Relaxed point defects in Se3Ga4Te (P3m1)

Each is one defect in a periodic cell, named by the atoms that it adds and removes. Nearby atoms may have rearranged, and its site needn't be the most stable one. Unless it was free, the lattice is the bulk crystal's, which may come from another functional.

Ga in place of one Se atom (Ga29Se20Te7, charge -1), relaxed in r2SCAN+rVV10:
56
Lattice="7.675 6.6467 0 -1.9187 9.9701 0 0 0 16.312" pbc="T T T"
Se 0.025 4.422 1.688
Se 3.867 4.432 1.713
Se 1.949 7.756 1.714
Se 5.791 7.755 1.682
Se 0.026 11.08 1.689
Se 3.869 11.078 1.702
Se 5.783 14.398 1.709
Ga 0.017 2.211 2.825
Ga 1.924 5.534 2.829
Ga 5.775 5.553 2.831
Ga 0.015 8.871 2.83
Ga 3.871 8.861 2.83
Ga 1.935 12.18 2.828
Ga 5.781 12.178 2.834
Ga 0.015 2.218 5.257
Ga 1.928 5.54 5.257
Ga 5.771 5.555 5.26
Ga 0.02 8.873 5.256
Ga 3.868 8.865 5.26
Ga 1.934 12.188 5.256
Ga 5.775 12.184 5.265
Te 0.03 4.425 6.647
Te 3.861 4.434 6.614
Te 1.952 7.757 6.61
Te 0.022 11.084 6.639
Te 3.861 11.079 6.624
Te 5.783 14.411 6.615
Te 5.794 7.759 6.652
Se 5.648 5.49 9.939
Se 1.963 5.621 9.938
Se -0.029 8.766 9.94
Se 3.7 8.915 9.919
Se 1.955 12.168 9.923
Se 5.681 12.286 9.944
Ga -0.046 2.235 10.246
Ga -0.009 4.517 10.916
Ga 5.646 7.747 10.911
Ga 0.005 11.038 10.903
Ga 3.785 4.385 11.078
Ga 1.895 7.768 11.112
Ga 3.842 11.091 11.071
Ga 5.687 14.452 11.078
Ga -0.025 4.517 13.384
Ga 5.655 7.747 13.379
Ga 0 11.055 13.373
Ga 3.793 4.424 13.518
Ga 1.882 7.769 13.543
Ga 3.805 11.088 13.509
Ga 5.699 14.433 13.514
Se -0.053 2.233 14.461
Se 1.881 5.547 14.647
Se 5.688 5.566 14.632
Se -0.061 8.88 14.637
Se 3.79 8.887 14.648
Se 1.87 12.176 14.627
Se 5.712 12.21 14.618

Ga in place of one Se atom (Ga29Se20Te7, charge -3), loosely relaxed in r2SCAN+rVV10:
56
Lattice="7.675 6.6467 0 -1.9187 9.9701 0 0 0 16.312" pbc="T T T"
Se 0.014 4.391 1.679
Se 3.852 4.421 1.671
Se 1.971 7.744 1.689
Se 5.802 7.768 1.678
Se 3.844 11.043 1.668
Se 0.004 11.091 1.671
Se 5.793 14.396 1.656
Ga 1.911 5.52 2.812
Ga 5.775 5.536 2.787
Ga 3.871 8.845 2.835
Ga 0.024 8.869 2.803
Ga 1.925 12.171 2.805
Ga 5.759 12.169 2.787
Ga 0.013 2.198 2.881
Ga 1.865 5.53 5.247
Ga 5.757 5.606 5.213
Ga 0.058 8.949 5.239
Ga 1.899 12.148 5.235
Ga 5.811 12.177 5.219
Ga 0.017 2.207 5.348
Ga 3.903 8.825 5.271
Te 3.862 4.438 6.549
Te 5.791 14.421 6.537
Te 1.948 7.754 6.609
Te 3.868 11.092 6.583
Te 0.006 4.442 6.723
Te 5.793 7.741 6.751
Te 0.034 11.091 6.752
Ga -0.021 2.214 9.413
Se 5.707 5.504 10.015
Se 1.975 5.597 10.02
Se -0.018 8.78 10.033
Se 3.735 8.9 10.021
Se 1.919 12.166 10.023
Se 5.713 12.231 10.029
Ga 0.032 4.181 10.884
Ga 5.938 7.901 10.889
Ga -0.247 11.185 10.915
Ga 3.835 4.408 11.114
Ga 3.83 11.092 11.114
Ga 5.718 14.406 11.118
Ga 1.906 7.755 11.161
Ga 0.006 4.439 13.374
Ga 5.735 7.768 13.386
Ga -0.019 11.069 13.401
Ga 3.825 4.433 13.555
Ga 1.909 7.759 13.59
Ga 3.815 11.089 13.552
Ga 5.734 14.407 13.555
Se -0.028 2.225 14.598
Se 1.899 5.532 14.684
Se 5.729 5.555 14.671
Se -0.038 8.865 14.688
Se 3.815 8.885 14.688
Se 1.882 12.188 14.67
Se 5.744 12.181 14.653

Ga in place of one Se atom (Ga29Se20Te7, charge -2, atomic moments summing to 0.5 μB), relaxed in r2SCAN+rVV10:
56
Lattice="7.675 6.6467 0 -1.9187 9.9701 0 0 0 16.312" pbc="T T T"
Se 0.03 4.403 1.701
Se 3.869 4.429 1.711
Se 1.969 7.754 1.716
Se 5.807 7.761 1.693
Se 0.016 11.086 1.701
Se 3.867 11.063 1.707
Se 5.794 14.396 1.704
Ga 1.926 5.531 2.836
Ga 5.784 5.547 2.832
Ga 0.027 8.869 2.833
Ga 3.883 8.853 2.849
Ga 1.935 12.176 2.832
Ga 5.784 12.172 2.832
Ga 0.018 2.205 2.875
Ga 0.022 2.211 5.322
Ga 1.92 5.536 5.266
Ga 5.778 5.563 5.26
Ga 0.034 8.897 5.263
Ga 3.888 8.855 5.281
Ga 1.937 12.175 5.26
Ga 5.795 12.184 5.263
Te 3.872 4.432 6.608
Te 1.954 7.758 6.62
Te 3.874 11.087 6.627
Te 5.794 14.409 6.61
Te 0.032 4.441 6.686
Te 5.791 7.742 6.705
Te 0.05 11.082 6.689
Ga -0.034 2.222 9.796
Se 5.668 5.483 9.966
Se 1.985 5.609 9.965
Se -0.026 8.75 9.976
Se 3.707 8.911 9.957
Se 1.945 12.155 9.957
Se 5.695 12.262 9.976
Ga 0.017 4.368 10.878
Ga 5.771 7.811 10.877
Ga -0.105 11.087 10.889
Ga 3.808 4.378 11.089
Ga 1.904 7.755 11.127
Ga 3.839 11.089 11.086
Ga 5.695 14.426 11.094
Ga -0.006 4.464 13.358
Ga 5.696 7.758 13.358
Ga -0.008 11.055 13.366
Ga 3.815 4.423 13.529
Ga 3.816 11.078 13.525
Ga 5.719 14.415 13.531
Ga 1.903 7.756 13.556
Se -0.038 2.219 14.51
Se 5.712 5.564 14.639
Se 1.876 12.173 14.635
Se 5.735 12.186 14.625
Se 1.891 5.53 14.652
Se -0.042 8.869 14.651
Se 3.809 8.876 14.662

Te in place of one Ga atom (Ga27Se21Te8, charge +1, atomic moments summing to 1.2 μB), loosely relaxed in r2SCAN+rVV10:
56
Lattice="7.675 6.6467 0 -1.9187 9.9701 0 0 0 16.312" pbc="T T T"
Se 0.022 4.631 1.475
Se 5.686 7.729 1.53
Se 0.081 11.063 1.522
Se 3.9 4.435 1.703
Se 1.944 7.826 1.712
Se 3.83 11.085 1.689
Se 5.791 14.481 1.69
Ga -0.01 2.332 2.163
Ga 1.961 5.578 2.74
Ga 5.742 12.238 2.72
Ga 5.791 5.594 2.84
Ga 0.009 8.937 2.848
Ga 3.883 8.877 2.838
Ga 1.885 12.185 2.83
Te 0.174 2.097 4.794
Ga 5.747 12.173 5.129
Ga 1.985 5.517 5.154
Ga 5.78 5.552 5.288
Ga 3.948 8.771 5.284
Ga 0.064 8.92 5.304
Ga 1.882 12.089 5.278
Te 0.027 4.332 6.422
Te 3.851 4.377 6.578
Te 1.962 7.668 6.606
Te 3.914 11.041 6.57
Te 5.826 14.339 6.582
Te 5.722 7.644 6.849
Te 0.195 10.963 6.942
Se -0.038 2.224 10.023
Se 1.87 5.536 9.991
Se 5.716 5.547 10.004
Se -0.047 8.864 10.013
Se 3.792 8.867 10.002
Se 1.886 12.192 10.014
Se 5.725 12.186 9.991
Ga -0.032 4.442 11.14
Ga 3.803 4.441 11.124
Ga 1.884 7.749 11.122
Ga 5.72 7.763 11.133
Ga -0.027 11.082 11.139
Ga 3.818 11.079 11.126
Ga 5.718 14.396 11.127
Ga 3.812 4.438 13.562
Ga -0.034 4.454 13.575
Ga 1.882 7.764 13.56
Ga 5.713 7.766 13.568
Ga -0.017 11.079 13.573
Ga 3.804 11.085 13.562
Ga 5.723 14.414 13.564
Se -0.038 2.225 14.676
Se 1.889 5.553 14.682
Se 5.717 5.55 14.682
Se -0.043 8.866 14.687
Se 3.785 8.875 14.684
Se 1.885 12.2 14.687
Se 5.705 12.202 14.686

Te in place of one Ga atom (Ga27Se21Te8, charge +3), loosely relaxed in r2SCAN+rVV10:
56
Lattice="7.675 6.6467 0 -1.9187 9.9701 0 0 0 16.312" pbc="T T T"
Ga 0.051 2.199 1.07
Se 0.068 4.578 1.533
Se 0.204 10.972 1.52
Se 3.917 4.425 1.641
Se 5.685 7.644 1.55
Se 3.898 11.062 1.633
Se 5.821 14.351 1.646
Se 1.992 7.725 1.688
Ga 0.032 8.817 2.75
Ga 1.98 12.205 2.74
Ga 2.009 5.502 2.773
Ga 5.853 5.49 2.768
Ga 3.885 8.878 2.766
Ga 5.782 12.128 2.768
Te 0.034 2.2 5.106
Ga 1.994 5.524 5.213
Ga 5.819 5.472 5.21
Ga 0.065 8.81 5.182
Ga 3.869 8.87 5.208
Ga 2.008 12.212 5.181
Ga 5.754 12.184 5.213
Te 3.898 4.426 6.646
Te 1.988 7.732 6.635
Te 0.154 11.02 6.645
Te 5.845 14.389 6.635
Te 0.043 4.47 6.694
Te 5.772 7.693 6.695
Te 3.874 11.052 6.651
Se 1.828 5.558 10.043
Se 5.685 5.584 10.042
Se -0.06 8.903 10.045
Se 1.843 12.2 10.041
Se 5.697 12.2 10.045
Se -0.064 2.239 10.059
Se 3.788 8.874 10.052
Ga 3.771 4.452 11.149
Ga 5.7 14.428 11.149
Ga -0.063 4.444 11.188
Ga 1.864 7.778 11.166
Ga 5.715 7.783 11.193
Ga -0.062 11.106 11.183
Ga 3.777 11.098 11.163
Ga 3.771 4.445 13.584
Ga -0.058 4.544 13.644
Ga 1.868 7.777 13.606
Ga 0.018 11.051 13.633
Ga 3.792 11.101 13.599
Ga 5.69 14.434 13.585
Ga 5.629 7.731 13.651
Se 5.682 5.531 14.734
Se 1.877 5.574 14.739
Se -0.07 8.858 14.736
Se 3.755 8.9 14.747
Se 1.875 12.218 14.732
Se 5.674 12.233 14.739
Se -0.051 2.235 14.771

Te in place of one Ga atom (Ga27Se21Te8, charge -1), loosely relaxed in r2SCAN+rVV10:
56
Lattice="7.675 6.6467 0 -1.9187 9.9701 0 0 0 16.312" pbc="T T T"
Se 5.491 7.608 1.314
Se -0.063 4.512 1.428
Se 0.077 11.014 1.477
Se 1.86 7.69 1.738
Se 3.81 11.124 1.747
Se 3.778 4.351 1.753
Se 5.787 14.42 1.802
Ga -0.222 2.158 2.069
Ga 3.81 8.834 2.71
Ga 1.811 5.43 2.843
Ga 5.704 5.57 2.769
Ga 0.01 8.947 2.928
Ga 1.8 12.13 2.908
Ga 5.799 12.14 2.858
Te 0.392 1.738 4.473
Ga 3.952 8.861 5.122
Ga 5.796 5.624 5.181
Ga 1.8 5.365 5.293
Ga 5.985 12.091 5.296
Ga 0.173 9.039 5.388
Ga 1.829 12.094 5.382
Te 6.089 7.944 6.349
Te 3.92 4.456 6.549
Te 2.129 7.658 6.519
Te 3.934 11.06 6.508
Te 5.826 14.425 6.472
Te 0.054 4.499 6.943
Te 0.282 10.968 7.133
Se -0.046 2.244 10.048
Se 1.897 5.577 10.022
Se 5.726 5.586 9.994
Se -0.039 8.874 10.025
Se 3.805 8.9 10
Se 1.897 12.244 10.026
Se 5.706 12.226 9.994
Ga -0.037 4.483 11.125
Ga 3.825 4.484 11.144
Ga 1.905 7.788 11.137
Ga 5.712 7.784 11.148
Ga -0.012 11.103 11.127
Ga 3.813 11.12 11.132
Ga 5.72 14.428 11.131
Ga -0.042 4.484 13.563
Ga 3.812 4.458 13.569
Ga 1.88 7.785 13.569
Ga 5.697 7.774 13.579
Ga -0.017 11.094 13.56
Ga 3.79 11.112 13.561
Ga 5.712 14.421 13.559
Se -0.044 2.244 14.654
Se 1.882 5.569 14.687
Se 5.719 5.556 14.697
Se -0.056 8.883 14.688
Se 3.776 8.907 14.694
Se 1.872 12.219 14.696
Se 5.696 12.217 14.693

Te in place of one Ga atom (Ga27Se21Te8, charge -3), loosely relaxed in r2SCAN+rVV10:
56
Lattice="7.675 6.6467 0 -1.9187 9.9701 0 0 0 16.312" pbc="T T T"
Se 0.016 4.421 1.693
Se 3.851 4.408 1.681
Se 1.941 7.742 1.658
Se 5.784 7.722 1.672
Se 0.023 11.047 1.745
Se 3.864 11.044 1.678
Se 5.776 14.373 1.669
Ga -0.003 2.205 2.839
Ga 1.931 5.54 2.8
Ga 5.765 5.511 2.799
Ga 0.008 8.806 2.843
Ga 3.858 8.826 2.804
Ga 1.953 12.168 2.841
Ga 5.755 12.168 2.818
Ga 1.933 5.538 5.208
Ga 5.768 5.507 5.211
Ga 3.855 8.825 5.22
Ga 5.754 12.168 5.242
Ga 0.01 2.204 5.271
Ga -0.006 8.82 5.28
Ga 1.947 12.147 5.276
Te 0.034 4.445 6.595
Te 3.846 4.428 6.583
Te 1.958 7.727 6.612
Te 5.769 7.705 6.595
Te 0.02 11.049 6.631
Te 3.882 11.017 6.624
Te 5.739 14.367 6.63
Se -0.462 2.466 9.411
Se -0.009 8.533 9.521
Se 2.328 12.43 9.456
Se 1.951 5.449 10.062
Se 5.787 5.633 10.077
Se 3.717 8.851 10.071
Se 5.774 12.196 10.121
Ga 0.035 4.199 11
Ga 3.87 4.227 11.008
Ga 1.719 7.791 10.987
Ga 5.914 7.893 10.995
Ga 3.686 11.168 10.971
Ga 5.898 14.502 10.978
Te -0.085 11.314 11.737
Ga -0.006 4.299 13.449
Ga 1.796 7.819 13.434
Ga 5.871 7.858 13.444
Ga 3.717 11.163 13.433
Ga 5.86 14.509 13.429
Ga 3.854 4.318 13.453
Ga -0.013 11.15 14.152
Se 1.91 5.52 14.494
Se 5.778 5.597 14.498
Se 3.786 8.884 14.483
Se 5.736 12.222 14.49
Se -0.005 8.767 14.906
Se -0.179 2.325 14.982
Se 2.062 12.292 14.953

Te in place of one Ga atom (Ga27Se21Te8, charge -5), loosely relaxed in r2SCAN+rVV10:
56
Lattice="7.675 6.6467 0 -1.9187 9.9701 0 0 0 16.312" pbc="T T T"
Se 0.2 10.908 1.245
Se -0.04 4.518 1.303
Se 5.57 7.585 1.272
Se 3.806 4.356 1.823
Se 3.863 11.008 1.839
Se 5.775 14.379 1.809
Se 1.921 7.678 1.86
Ga -0.001 2.105 1.958
Ga 5.762 5.636 2.819
Ga 5.884 12.044 2.843
Ga 1.756 12.052 2.821
Ga 1.746 5.36 2.863
Ga 3.983 8.71 2.876
Ga -0.008 8.994 2.859
Te 0.033 2.078 4.387
Ga 5.808 5.829 5.238
Ga 1.683 12.032 5.243
Ga 1.676 5.332 5.308
Ga 4.096 8.684 5.333
Ga -0.02 9.149 5.308
Ga 6.028 12.002 5.264
Te 3.876 4.387 6.332
Te 1.913 7.702 6.377
Te 3.887 11.073 6.367
Te 5.748 14.381 6.37
Te -0.013 4.451 7.023
Te 5.684 7.628 7.062
Te 0.171 11.029 7.057
Se -0.401 9.023 9.751
Se 4.029 9.059 9.817
Se 5.627 5.596 10.124
Se 1.865 5.824 10.088
Se 1.893 12.305 10.093
Se 5.752 12.313 10.068
Se -0.004 2.376 10.152
Ga 5.7 7.878 11.13
Ga 0.008 11.045 11.074
Ga 3.843 11.134 11.101
Ga 5.698 14.511 11.144
Ga 0.057 4.638 11.189
Ga 3.654 4.62 11.208
Ga 1.861 8.526 11.184
Ga 2.146 7.475 13.481
Ga 0.096 10.899 13.489
Ga 3.849 11.007 13.514
Ga 3.753 4.403 13.619
Ga 0.087 4.471 13.63
Ga 5.7 7.776 13.566
Ga 5.802 14.404 13.552
Se 0.041 2.147 14.56
Se 5.739 5.511 14.639
Se 1.946 12.109 14.636
Se 0.056 8.755 14.663
Se 5.739 12.192 14.657
Se 3.894 8.924 14.784
Se 1.942 5.301 15.001

Te in place of one Ga atom (Ga27Se21Te8, charge +2, atomic moments summing to 0.6 μB), loosely relaxed in r2SCAN+rVV10:
56
Lattice="7.675 6.6467 0 -1.9187 9.9701 0 0 0 16.312" pbc="T T T"
Ga 0.035 2.225 1.095
Se 0.045 4.601 1.513
Se 0.189 10.986 1.537
Se 3.882 4.461 1.641
Se 5.66 7.671 1.552
Se 3.872 11.103 1.648
Se 1.955 7.727 1.689
Se 5.793 14.376 1.707
Ga 1.98 5.511 2.823
Ga 5.811 5.514 2.818
Ga 0.016 8.828 2.816
Ga 3.824 8.911 2.761
Ga 5.769 12.134 2.829
Ga 1.961 12.255 2.763
Te 0.074 1.87 4.635
Ga 0.094 8.806 5.249
Ga 3.824 8.891 5.186
Ga 1.999 12.264 5.2
Ga 1.905 5.465 5.265
Ga 5.773 5.485 5.253
Ga 5.81 12.141 5.274
Te 5.842 7.801 6.502
Te 0.052 11.098 6.534
Te 2.009 7.701 6.637
Te 3.828 11.067 6.624
Te 5.821 14.394 6.624
Te 0.025 4.448 6.733
Te 3.874 4.443 6.675
Se 5.711 5.583 10.049
Se -0.043 8.906 10.043
Se 1.859 12.191 10.047
Se -0.049 2.229 10.077
Se 1.858 5.555 10.065
Se 3.803 8.871 10.053
Se 5.713 12.196 10.054
Ga -0.043 4.438 11.191
Ga 3.803 4.444 11.156
Ga 1.876 7.782 11.169
Ga 5.725 7.781 11.202
Ga -0.046 11.102 11.196
Ga 3.795 11.09 11.166
Ga 5.723 14.424 11.153
Ga 3.803 4.436 13.591
Ga -0.034 4.529 13.643
Ga 1.881 7.779 13.608
Ga 0.042 11.044 13.644
Ga 3.81 11.093 13.601
Ga 5.713 14.426 13.59
Ga 5.652 7.73 13.655
Se 5.707 5.531 14.745
Se 1.901 5.57 14.734
Se 1.898 12.212 14.746
Se 5.696 12.222 14.739
Se -0.032 2.227 14.769
Se -0.054 8.853 14.752
Se 3.773 8.894 14.754

Te in place of one Ga atom (Ga27Se21Te8, charge -2, atomic moments summing to 0.6 μB), relaxed in r2SCAN+rVV10:
56
Lattice="7.675 6.6467 0 -1.9187 9.9701 0 0 0 16.312" pbc="T T T"
Se 0.031 4.415 1.684
Se 3.864 4.405 1.67
Se 1.951 7.737 1.657
Se 5.791 7.723 1.67
Se 0.031 11.045 1.716
Se 3.871 11.044 1.671
Se 5.792 14.374 1.66
Ga 0.011 2.199 2.824
Ga 1.946 5.533 2.795
Ga 5.778 5.505 2.789
Ga 0.021 8.814 2.828
Ga 3.862 8.828 2.799
Ga 1.954 12.165 2.823
Ga 5.769 12.166 2.802
Ga 1.946 5.537 5.209
Ga 5.773 5.503 5.204
Ga 3.855 8.825 5.218
Ga 5.765 12.169 5.227
Ga 0.014 2.2 5.254
Ga 0.015 8.824 5.263
Ga 1.947 12.149 5.255
Te 0.041 4.437 6.579
Te 3.859 4.418 6.581
Te 1.964 7.725 6.61
Te 5.773 7.703 6.581
Te 3.885 11.028 6.606
Te 0.024 11.051 6.615
Te 5.757 14.373 6.606
Se 7.172 9.11 9.476
Se -0.022 8.571 9.625
Se 2.192 12.309 9.686
Se 1.947 5.445 10.037
Se 5.772 5.625 10.018
Se 3.687 8.842 10.048
Se 5.727 12.222 10.079
Ga -0.005 4.27 11.002
Ga 3.895 4.319 11.047
Ga 1.723 7.746 11.008
Ga 5.793 7.875 10.992
Ga 3.776 11.11 11.049
Ga 5.851 14.499 10.999
Te 1.798 1.598 11.606
Ga -0.016 4.341 13.452
Ga 3.868 4.358 13.486
Ga 1.842 7.761 13.451
Ga 5.824 7.816 13.451
Ga 3.782 11.11 13.498
Ga 5.811 14.485 13.45
Ga 0.04 11.152 14.054
Se 1.903 5.502 14.541
Se 3.8 8.844 14.548
Se 5.744 12.224 14.549
Se 5.775 5.595 14.565
Se 0.007 8.796 14.816
Se -0.138 2.287 14.88
Se 2.072 12.277 14.909

Se in place of one Ga atom (Ga27Se22Te7, charge +1), loosely relaxed in r2SCAN+rVV10:
56
Lattice="7.675 6.6467 0 -1.9187 9.9701 0 0 0 16.312" pbc="T T T"
Se 3.868 4.39 1.59
Se 5.677 7.697 1.626
Se 1.899 7.772 1.627
Se 5.818 14.387 1.589
Se 0.022 4.504 1.652
Se 0.095 11.028 1.717
Se 3.855 11.078 1.755
Ga 0.022 2.182 2.349
Ga 5.794 5.447 2.7
Ga 2.012 5.571 2.721
Ga 3.764 8.854 2.843
Ga -0.018 8.791 2.877
Ga 1.956 12.244 2.897
Ga 5.739 12.243 2.851
Se 6.709 9.385 4.577
Ga 5.839 5.409 5.131
Ga 2.042 5.574 5.144
Ga 3.639 8.786 5.278
Ga -0.056 8.979 5.317
Ga 1.865 12.227 5.333
Ga 5.748 12.29 5.29
Te 0.109 4.301 6.383
Te 5.82 7.733 6.381
Te 3.846 11.035 6.6
Te -0.086 11.204 6.623
Te 3.912 4.545 6.663
Te 1.771 7.686 6.705
Te 5.756 14.437 6.733
Se -0.026 2.22 9.988
Se 1.883 5.525 9.991
Se 5.738 5.558 10.003
Se -0.012 8.868 10.005
Se 3.826 8.856 9.98
Se 1.908 12.194 9.984
Se 5.745 12.186 9.984
Ga -0.02 4.423 11.131
Ga 3.824 4.429 11.116
Ga 1.919 7.746 11.113
Ga 5.749 7.767 11.133
Ga -0.007 11.094 11.109
Ga 3.832 11.076 11.106
Ga 5.751 14.403 11.118
Ga -0.003 11.082 13.547
Ga 3.833 11.079 13.547
Ga -0.013 4.439 13.567
Ga 3.824 4.431 13.556
Ga 1.917 7.752 13.553
Ga 5.745 7.759 13.567
Ga 5.749 14.404 13.554
Se -0.013 2.217 14.684
Se 1.901 5.543 14.68
Se 5.738 5.54 14.674
Se -0.014 8.87 14.665
Se 3.816 8.871 14.68
Se 1.906 12.185 14.672
Se 5.732 12.191 14.682

Se in place of one Ga atom (Ga27Se22Te7, charge -1), loosely relaxed in r2SCAN+rVV10:
56
Lattice="7.675 6.6467 0 -1.9187 9.9701 0 0 0 16.312" pbc="T T T"
Se 5.543 7.576 1.361
Se -0.032 4.431 1.523
Se 0.046 10.958 1.586
Se 3.754 4.365 1.699
Se 5.785 14.339 1.672
Se 1.834 7.649 1.761
Se 3.838 11.067 1.791
Ga -0.148 2.032 2.194
Ga 5.732 5.466 2.682
Ga 3.816 8.774 2.776
Ga 1.812 5.417 2.91
Ga -0.049 8.825 2.91
Ga 5.807 12.13 2.914
Ga 1.842 12.16 2.878
Se 7.114 9.42 4.378
Ga 5.851 5.619 5.089
Ga 3.865 8.803 5.194
Ga 1.808 12.234 5.308
Ga 1.744 5.444 5.382
Ga 0.021 9.048 5.356
Ga 5.926 12.175 5.367
Te 6.116 7.958 6.242
Te 3.942 4.592 6.54
Te 3.839 11.078 6.472
Te 1.952 7.768 6.579
Te 5.747 14.481 6.602
Te -0.041 11.208 6.736
Te 0.003 4.623 7.083
Se -0.028 2.211 10.02
Se 1.924 5.559 10.014
Se 5.738 5.567 9.995
Se -0.011 8.867 9.978
Se 3.832 8.879 9.976
Se 1.902 12.204 9.976
Se 5.717 12.201 10.008
Ga -0.009 4.447 11.107
Ga 3.839 4.437 11.125
Ga 1.926 7.78 11.112
Ga 5.732 7.768 11.139
Ga 0.005 11.078 11.104
Ga 3.81 11.092 11.12
Ga 5.75 14.423 11.11
Ga -0.011 4.448 13.544
Ga 1.911 7.761 13.548
Ga 0.001 11.067 13.543
Ga 5.752 14.403 13.542
Ga 3.824 4.422 13.554
Ga 5.725 7.753 13.571
Ga 3.816 11.081 13.552
Se -0.017 2.218 14.654
Se 1.901 5.546 14.672
Se 5.74 5.525 14.667
Se -0.019 8.859 14.678
Se 3.803 8.879 14.688
Se 1.894 12.184 14.689
Se 5.731 12.19 14.67

Se in place of one Ga atom (Ga27Se22Te7, charge -3), loosely relaxed in r2SCAN+rVV10:
56
Lattice="7.675 6.6467 0 -1.9187 9.9701 0 0 0 16.312" pbc="T T T"
Se 0.011 4.422 1.714
Se 3.844 4.402 1.675
Se 1.946 7.745 1.687
Se 5.771 7.734 1.693
Se 0.019 11.052 1.749
Se 3.848 11.06 1.67
Se 5.764 14.378 1.7
Ga 1.934 5.535 2.818
Ga 5.741 5.516 2.814
Ga 3.851 8.856 2.826
Ga 5.741 12.163 2.83
Ga -0.004 2.204 2.854
Ga 0.008 8.817 2.853
Ga 1.945 12.174 2.855
Ga 1.94 5.531 5.231
Ga 5.734 5.514 5.228
Ga 3.845 8.85 5.248
Ga 0.009 2.21 5.285
Ga 0.003 8.831 5.287
Ga 1.934 12.152 5.295
Ga 5.747 12.161 5.256
Te 0.032 4.448 6.612
Te 3.84 4.418 6.631
Te 1.953 7.723 6.626
Te 5.765 7.714 6.607
Te 5.736 14.38 6.613
Te 3.87 11.042 6.662
Te 0.009 11.052 6.652
Se -0.402 2.466 9.445
Se 0.013 8.498 9.486
Se 2.042 12.277 9.705
Se 1.949 5.472 10.057
Se 5.802 5.632 10.062
Se 3.753 8.829 10.06
Se 5.715 12.25 10.097
Ga -0.042 4.28 10.958
Ga 3.904 4.291 10.997
Ga 1.738 7.808 10.981
Ga 5.979 7.889 11.039
Ga 3.707 11.134 10.972
Ga 5.946 14.6 11.028
Se -0.601 10.885 11.828
Ga -0.035 4.282 13.428
Ga 3.833 4.364 13.433
Ga 1.77 7.797 13.441
Ga 3.727 11.092 13.423
Ga 5.826 7.844 13.474
Ga 5.85 14.472 13.462
Ga -0.131 11.037 14.014
Se 1.874 5.512 14.498
Se 5.754 5.566 14.524
Se 3.74 8.854 14.536
Se 5.709 12.173 14.505
Se 1.929 12.225 14.774
Se -0.022 8.72 14.939
Se -0.177 2.311 14.962

Se in place of one Ga atom (Ga27Se22Te7, charge -5), loosely relaxed in r2SCAN+rVV10:
56
Lattice="7.675 6.6467 0 -1.9187 9.9701 0 0 0 16.312" pbc="T T T"
Se 5.603 7.609 1.289
Se 0.185 10.937 1.281
Se -0.018 4.425 1.433
Se 3.838 4.346 1.781
Se 1.95 7.677 1.845
Se 3.864 11.006 1.827
Se 5.796 14.373 1.789
Ga 0.002 2.042 2.135
Ga 5.768 5.629 2.8
Ga 0.015 8.985 2.848
Ga 1.786 12.059 2.829
Ga 1.819 5.376 2.871
Ga 3.994 8.713 2.89
Ga 5.863 12.071 2.855
Se -0.002 1.756 4.347
Ga 5.865 5.898 5.205
Ga 1.733 5.348 5.311
Ga -0.037 9.207 5.279
Ga 6.007 12.045 5.268
Ga 1.692 12.089 5.258
Ga 4.083 8.703 5.354
Te 3.931 4.433 6.351
Te 1.887 7.722 6.365
Te 3.879 11.101 6.372
Te 5.765 14.414 6.373
Te 0 4.35 6.884
Te 0.154 11.07 7.037
Te 5.696 7.658 7.061
Se -0.408 9.027 9.749
Se 4.013 9.058 9.82
Se -0.021 2.375 10.142
Se 5.613 5.594 10.127
Se 1.85 5.815 10.078
Se 1.885 12.306 10.094
Se 5.75 12.312 10.051
Ga 5.687 7.876 11.13
Ga -0.007 11.052 11.071
Ga 3.842 11.139 11.097
Ga 5.689 14.508 11.139
Ga 0.048 4.632 11.18
Ga 3.636 4.618 11.204
Ga 1.847 8.565 11.2
Ga 2.133 7.472 13.474
Ga 0.086 10.904 13.485
Ga 3.845 11.012 13.514
Ga 3.73 4.404 13.618
Ga 0.072 4.464 13.623
Ga 5.693 7.779 13.565
Ga 5.794 14.403 13.55
Se 0.033 2.147 14.563
Se 5.723 5.511 14.631
Se 1.936 12.11 14.634
Se 0.045 8.762 14.66
Se 5.736 12.192 14.665
Se 3.881 8.923 14.776
Se 1.917 5.307 14.999

Se in place of one Ga atom (Ga27Se22Te7, charge -2, atomic moments summing to 0.6 μB), loosely relaxed in r2SCAN+rVV10:
56
Lattice="7.675 6.6467 0 -1.9187 9.9701 0 0 0 16.312" pbc="T T T"
Se 0.01 4.417 1.704
Se 3.853 4.405 1.68
Se 1.943 7.736 1.68
Se 5.773 7.733 1.69
Se 0.024 11.053 1.722
Se 3.851 11.052 1.676
Se 5.77 14.379 1.689
Ga 0.004 2.198 2.837
Ga 1.931 5.527 2.814
Ga 5.756 5.516 2.814
Ga 0.011 8.824 2.834
Ga 3.845 8.843 2.822
Ga 1.943 12.17 2.84
Ga 5.746 12.165 2.824
Ga 1.941 5.532 5.23
Ga 5.745 5.522 5.233
Ga 3.849 8.863 5.247
Ga 0.01 2.207 5.266
Ga 0.009 8.849 5.263
Ga 1.935 12.17 5.275
Ga 5.756 12.163 5.25
Te 0.035 4.44 6.606
Te 3.846 4.426 6.623
Te 1.949 7.734 6.609
Te 5.769 7.726 6.604
Te 0.016 11.065 6.634
Te 3.865 11.057 6.644
Te 5.756 14.386 6.602
Se -0.35 2.438 9.581
Se 0 8.653 9.735
Se 2.065 12.292 9.709
Se 1.927 5.487 10.028
Se 5.774 5.632 10.026
Se 3.73 8.842 10.029
Se 5.719 12.226 10.044
Ga -0.048 4.344 11
Ga 3.893 4.31 10.993
Ga 1.801 7.757 11.047
Ga 5.861 7.871 11.038
Ga 3.708 11.135 10.98
Ga 5.831 14.5 11.051
Se -0.578 10.869 11.687
Ga 3.83 4.374 13.435
Ga 3.756 11.083 13.429
Ga -0.032 4.348 13.463
Ga 1.827 7.76 13.491
Ga 5.783 7.809 13.477
Ga 5.793 14.435 13.486
Ga -0.096 11.019 13.933
Se 1.891 5.504 14.56
Se 5.733 5.556 14.564
Se 3.768 8.862 14.575
Se 5.703 12.167 14.559
Se 1.926 12.205 14.733
Se -0.137 2.277 14.862
Se -0.031 8.728 14.871
